Relaxed structures: NiCuSn2

In NiCuSn2, a fraction x of the Ni atoms was replaced by Co. Every composition used one cell of 12 atoms with 3 of these sites, and the atoms and the lattice relaxed.

NiCuSn2 (P-3m1), relaxed in SOGGA (VASP):
{"group": "P-3m1", "cell": {"a": 3.99, "c": 4.997}, "sites": [["Cu", "1b", 0, 0, 0.5], ["Ni", "1a", 0, 0, 0], ["Sn", "2d", "1/3", "2/3", 0.2351]]}

CoNi2Cu3Sn6 (R-3), relaxed in PBEsol (our DFT code):
{"group": "R-3", "cell": {"a": 6.924, "c": 15.058}, "sites": [["Co", "3a", 0, 0, 0], ["Cu", "3b", 0, 0, 0.5], ["Cu", "6c", 0, 0, 0.1676], ["Ni", "6c", 0, 0, 0.3337], ["Sn", "18f", 0.0001, 0.6701, 0.9223]]}

CoNi2Cu3Sn6 (R-3), relaxed in SOGGA (VASP):
{"group": "R-3", "cell": {"a": 6.898, "c": 15.005}, "sites": [["Co", "3a", 0, 0, 0], ["Cu", "3b", 0, 0, 0.5], ["Cu", "6c", 0, 0, 0.1675], ["Ni", "6c", 0, 0, 0.3337], ["Sn", "18f", 0.0001, 0.6701, 0.9223]]}

CoNi2Cu3Sn6 (R-3), relaxed in r2SCAN+rVV10 (our DFT code):
{"group": "R-3", "cell": {"a": 6.931, "c": 15.084}, "sites": [["Co", "3a", 0, 0, 0], ["Cu", "3b", 0, 0, 0.5], ["Cu", "6c", 0, 0, 0.1675], ["Ni", "6c", 0, 0, 0.3337], ["Sn", "18f", 0.0002, 0.6701, 0.9226]]}

CoNi2Cu3Sn6 (R-3), relaxed in HISS (our DFT code):
{"group": "R-3", "cell": {"a": 6.861, "c": 15.431}, "sites": [["Co", "3a", 0, 0, 0], ["Cu", "3b", 0, 0, 0.5], ["Cu", "6c", 0, 0, 0.1674], ["Ni", "6c", 0, 0, 0.3335], ["Sn", "18f", 0.0004, 0.6714, 0.9241]]}

CoNi2Cu3Sn6 (R-3), relaxed in HSE06 (our DFT code):
{"group": "R-3", "cell": {"a": 6.912, "c": 15.413}, "sites": [["Co", "3a", 0, 0, 0], ["Cu", "3b", 0, 0, 0.5], ["Cu", "6c", 0, 0, 0.1675], ["Ni", "6c", 0, 0, 0.3335], ["Sn", "18f", 0.0003, 0.6713, 0.9238]]}

Co2NiCu3Sn6 (R-3), relaxed in PBEsol (our DFT code):
{"group": "R-3", "cell": {"a": 6.913, "c": 15.071}, "sites": [["Co", "6c", 0, 0, 0.1672], ["Cu", "3a", 0, 0, 0], ["Cu", "6c", 0, 0, 0.3341], ["Ni", "3b", 0, 0, 0.5], ["Sn", "18f", 0.0003, 0.3369, 0.5768]]}

Co2NiCu3Sn6 (R-3), relaxed in SOGGA (VASP):
{"group": "R-3", "cell": {"a": 6.886, "c": 15.02}, "sites": [["Co", "6c", 0, 0, 0.1671], ["Cu", "3a", 0, 0, 0], ["Cu", "6c", 0, 0, 0.3341], ["Ni", "3b", 0, 0, 0.5], ["Sn", "18f", 0.0003, 0.3369, 0.5768]]}

Co2NiCu3Sn6 (R-3), relaxed in r2SCAN+rVV10 (our DFT code):
{"group": "R-3", "cell": {"a": 6.92, "c": 15.102}, "sites": [["Co", "6c", 0, 0, 0.1672], ["Cu", "3a", 0, 0, 0], ["Cu", "6c", 0, 0, 0.3341], ["Ni", "3b", 0, 0, 0.5], ["Sn", "18f", 0.0004, 0.3369, 0.5765]]}

Co2NiCu3Sn6 (R-3), relaxed in HISS (our DFT code):
{"group": "R-3", "cell": {"a": 6.883, "c": 15.273}, "sites": [["Co", "6c", 0, 0, 0.1671], ["Cu", "3a", 0, 0, 0], ["Cu", "6c", 0, 0, 0.3342], ["Ni", "3b", 0, 0, 0.5], ["Sn", "18f", 0.0009, 0.339, 0.5744]]}

CoCuSn2 (P-3m1), relaxed in SOGGA (VASP):
{"group": "P-3m1", "cell": {"a": 3.964, "c": 5.021}, "sites": [["Co", "1a", 0, 0, 0], ["Cu", "1b", 0, 0, 0.5], ["Sn", "2d", "1/3", "2/3", 0.2294]]}

CoCuSn2 (P-3m1), relaxed in HISS (our DFT code):
{"group": "P-3m1", "cell": {"a": 3.961, "c": 5.1}, "sites": [["Co", "1a", 0, 0, 0], ["Cu", "1b", 0, 0, 0.5], ["Sn", "2d", "1/3", "2/3", 0.2205]]}
